Relaxed surfaces of WB2 (P63/mmc)

Miller indices refer to the conventional cell with roughly a = 2.9 Å, c = 7.7 Å. A slab's termination, or an adsorbate's site, needn't be the most stable one. Unless it was free, the lattice is the bulk crystal's, which may come from another functional.

A (0001) slab (4 B and 2 W atoms), relaxed in RPBE with the first 3 atoms held:
6
Lattice="2.9442 0 0 -1.4721 2.5498 0 0 0 20.894" pbc="T T F"
B 0 1.7 6.269
B 1.472 0.85 6.714
W 0 1.7 8.382
B 1.472 0.85 10.037
B 0 1.7 10.651
W 1.472 0.85 12.196

A (0001) slab with N added as an adsorbate (12 B, 1 N and 6 W atoms), relaxed in RPBE with the first 9 atoms held:
19
Lattice="0 5.0996 0 -4.4164 2.5498 0 0 0 20.894" pbc="T T F"
W -1.472 0.85 6.211
W -2.944 3.4 6.211
W 0 3.4 6.211
B -2.944 1.7 7.75
B 0 1.7 7.75
B -1.472 4.25 7.75
B -1.472 0.85 8.382
B -2.944 3.4 8.382
B 0 3.4 8.382
W -2.998 1.731 10.041
W -1.472 4.188 10.041
W -4.363 4.281 10.041
B -1.472 0.85 11.292
B -2.944 3.4 11.792
B 0 3.4 11.792
B -2.809 1.622 12.27
B -0.136 1.621 12.27
B -1.472 4.406 12.27
N -1.472 0.85 12.812

A (0001) slab with N added as an adsorbate (12 B, 1 N and 6 W atoms), relaxed in RPBE with the first 9 atoms held:
19
Lattice="0 5.0996 0 -4.4164 2.5498 0 0 0 20.894" pbc="T T F"
B -2.944 1.7 6.269
B 0 1.7 6.269
B -1.472 4.25 6.269
B -1.472 0.85 6.714
B -2.944 3.4 6.714
B 0 3.4 6.714
W -2.944 1.7 8.382
W 0 1.7 8.382
W -1.472 4.25 8.382
B -1.464 0.845 10.039
B -2.944 3.41 10.039
B -0.009 3.395 10.039
B -2.944 1.7 10.633
B 0 1.7 10.633
B -1.472 4.25 10.633
W -1.499 0.865 12.227
W -2.944 3.369 12.227
W -4.39 5.965 12.227
N -2.944 1.7 13.348

A (0001) slab (12 B and 6 W atoms), relaxed in RPBE with the first 9 atoms held:
18
Lattice="0 5.0996 0 -4.4164 2.5498 0 0 0 20.894" pbc="T T F"
W -1.472 0.85 6.211
W -2.944 3.4 6.211
W 0 3.4 6.211
B -2.944 1.7 7.75
B 0 1.7 7.75
B -1.472 4.25 7.75
B -1.472 0.85 8.382
B -2.944 3.4 8.382
B 0 3.4 8.382
W -2.944 1.7 10.027
W 0 1.7 10.027
W -1.472 4.25 10.027
B -1.472 0.85 11.691
B -2.944 3.4 11.691
B 0 3.4 11.691
B -2.944 1.7 12.137
B 0 1.7 12.137
B -1.472 4.25 12.137

A (0001) slab with O added as an adsorbate (12 B, 1 O and 6 W atoms), relaxed in RPBE with the first 9 atoms held:
19
Lattice="0 5.0996 0 -4.4164 2.5498 0 0 0 20.894" pbc="T T F"
B -2.944 1.7 6.269
B 0 1.7 6.269
B -1.472 4.25 6.269
B -1.472 0.85 6.714
B -2.944 3.4 6.714
B 0 3.4 6.714
W -2.944 1.7 8.382
W 0 1.7 8.382
W -1.472 4.25 8.382
B -1.462 0.844 10.04
B -2.944 3.411 10.04
B -0.009 3.394 10.04
B -2.944 1.7 10.636
B 0 1.7 10.656
B -1.472 4.25 10.656
W -1.497 0.864 12.213
W -2.944 3.371 12.212
W -4.391 5.964 12.212
O -2.943 1.699 13.422

A (0001) slab with O added as an adsorbate (12 B, 1 O and 6 W atoms), relaxed in RPBE with the first 9 atoms held:
19
Lattice="0 5.0996 0 -4.4164 2.5498 0 0 0 20.894" pbc="T T F"
B -2.944 1.7 6.269
B 0 1.7 6.269
B -1.472 4.25 6.269
B -1.472 0.85 6.714
B -2.944 3.4 6.714
B 0 3.4 6.714
W -2.944 1.7 8.382
W 0 1.7 8.382
W -1.472 4.25 8.382
B -1.472 0.85 10.03
B -2.944 3.4 10.03
B 0 3.399 10.03
B -2.945 1.7 10.639
B 0 1.699 10.639
B -1.471 4.25 10.639
W -1.441 0.832 12.209
W -2.976 3.382 12.209
W 0 3.436 12.209
O 0 0 13.457
